Relaxed crystal structures

Ca3Pd2Zn2As4 (P-3m1), relaxed in r2SCAN:
{"group": "P-3m1", "cell": {"a": 4.201, "c": 15.262}, "sites": [["Ca", "1a", 0, 0, 0], ["Ca", "2c", 0, 0, 0.272], ["Pd", "2d", "1/3", "2/3", 0.1354], ["Zn", "2d", "1/3", "2/3", 0.5602], ["As", "2d", "1/3", "2/3", 0.391], ["As", "2d", "1/3", "2/3", 0.8616]]}

Pd4Au3Zn (I4/mmm), relaxed in r2SCAN:
{"group": "I4/mmm", "cell": {"a": 4.096, "c": 14.986}, "sites": [["Pd", "8g", 0, 0.5, 0.1197], ["Au", "2a", 0, 0, 0], ["Au", "4e", 0, 0, 0.2501], ["Zn", "2b", 0, 0, 0.5]]}

Pd4Au3Zn (P4/mmm), relaxed in r2SCAN:
{"group": "P4/mmm", "cell": {"a": 6.427, "c": 3.053}, "sites": [["Zn", "1a", 0, 0, 0], ["Au", "1c", 0.5, 0.5, 0], ["Au", "2f", 0, 0.5, 0], ["Pd", "4k", 0.2344, 0.2344, 0.5]]}

La3Pd3Zn8 (Immm), relaxed in r2SCAN:
{"group": "Immm", "cell": {"a": 4.358, "b": 9.423, "c": 13.014}, "sites": [["La", "2a", 0, 0, 0], ["La", "4i", 0, 0, 0.3238], ["Pd", "2d", 0.5, 0, 0.5], ["Pd", "4h", 0, 0.2313, 0.5], ["Zn", "8l", 0, 0.276, 0.1229], ["Zn", "8l", 0, 0.3574, 0.3213]]}

La3Pd3Zn8 (Immm), relaxed in PBEsol:
{"group": "Immm", "cell": {"a": 4.308, "b": 9.321, "c": 12.892}, "sites": [["La", "2a", 0, 0, 0], ["La", "4i", 0, 0, 0.323], ["Pd", "2d", 0.5, 0, 0.5], ["Pd", "4h", 0, 0.228, 0.5], ["Zn", "8l", 0, 0.2762, 0.1235], ["Zn", "8l", 0, 0.3583, 0.3218]]}
